Relaxed point defects in Cu2GeSe3 (Cc)

Each is one defect in a periodic cell, named by the atoms that it adds and removes. Nearby atoms may have rearranged, and its site needn't be the most stable one. Unless it was free, the lattice is the bulk crystal's, which may come from another functional.

One interstitial Cu atom (Cu33Ge16Se48, charge +1), relaxed in r2SCAN:
97
Lattice="-13.5677 0 0.0911 -6.7839 11.8228 0.0455 4.394 0 -12.9248" pbc="T T T"
Cu 1.154 2.865 -12.879
Cu -9.155 0.988 -12.829
Cu -5.702 2.939 -12.82
Ge -2.304 4.876 -12.754
Cu -5.776 6.92 -12.846
Cu -9.089 8.842 -12.8
Ge -9.03 4.88 -12.695
Ge -12.389 10.849 -12.682
Ge -5.657 10.793 -12.718
Se 0.005 4.851 -12.083
Se -6.879 1.018 -11.978
Se -0.092 0.998 -12.024
Se -3.452 2.95 -12.009
Se -6.761 4.918 -12.003
Se -10.258 6.91 -11.959
Se -3.492 6.918 -12.008
Se -13.664 8.94 -11.982
Se -6.842 8.879 -11.977
Se -10.128 10.826 -11.978
Se -3.386 10.824 -12.027
Se -10.202 2.958 -11.945
Cu -13.431 6.863 -10.663
Cu -10.19 2.968 -9.562
Cu -3.429 2.978 -9.627
Cu -6.879 4.901 -9.61
Cu -6.807 8.889 -9.591
Cu -10.26 10.82 -9.592
Cu -3.5 10.812 -9.635
Ge -6.749 1.042 -9.481
Ge 0.031 1.003 -9.526
Cu -0.072 4.794 -9.53
Ge -10.14 6.937 -9.454
Ge -3.418 6.928 -9.511
Cu -13.592 8.992 -9.503
Se -4.476 0.993 -8.802
Se 2.305 0.997 -8.847
Se -1.197 2.889 -8.765
Se -4.6 4.897 -8.766
Se -7.866 6.909 -8.781
Se -4.566 8.858 -8.764
Se -7.944 2.948 -8.739
Se -11.34 4.899 -8.694
Se -1.143 6.915 -8.73
Se -11.331 8.862 -8.719
Se -7.978 10.814 -8.738
Se -14.789 10.863 -8.685
Cu -11.348 1.002 -6.366
Cu -4.566 1 -6.41
Cu -7.89 2.935 -6.353
Cu -1.091 2.909 -6.381
Cu -7.954 6.913 -6.391
Cu -4.51 8.844 -6.38
Ge -4.45 4.88 -6.259
Cu -11.282 8.854 -6.333
Ge -11.222 4.872 -6.192
Cu -14.711 6.914 -6.189
Ge -14.619 10.806 -6.186
Ge -7.843 10.794 -6.237
Se -2.167 4.889 -5.588
Se -5.561 10.827 -5.572
Se -9.07 1.008 -5.52
Se -2.29 0.993 -5.55
Se -12.417 2.954 -5.483
Se -5.637 2.962 -5.538
Se -8.943 4.914 -5.537
Se -12.426 6.917 -5.467
Se -5.678 6.912 -5.541
Se -15.825 8.891 -5.476
Se -9.029 8.873 -5.52
Se -12.343 10.825 -5.518
Cu -5.599 2.976 -3.155
Cu -2.267 4.886 -3.199
Cu -5.658 10.819 -3.185
Ge -2.161 1.016 -3.057
Cu -12.386 2.967 -3.097
Cu -9.065 4.898 -3.148
Cu -15.767 8.906 -3.093
Cu -9.001 8.887 -3.132
Cu -12.46 10.808 -3.125
Ge -8.939 1.034 -3.026
Ge -12.332 6.932 -2.971
Ge -5.563 6.936 -3.048
Se 0.118 0.988 -2.383
Se -3.269 6.908 -2.414
Se -6.663 0.995 -2.347
Se -10.135 2.942 -2.283
Se -3.349 2.939 -2.333
Se -13.556 4.898 -2.263
Se -6.781 4.901 -2.319
Se -10.053 6.905 -2.311
Se -13.529 8.852 -2.259
Se -6.745 8.861 -2.332
Se -16.943 10.832 -2.251
Se -10.174 10.816 -2.288
Cu -6.758 1.001 0.038
Cu -16.919 6.935 0.03
Cu -6.759 8.844 0.04
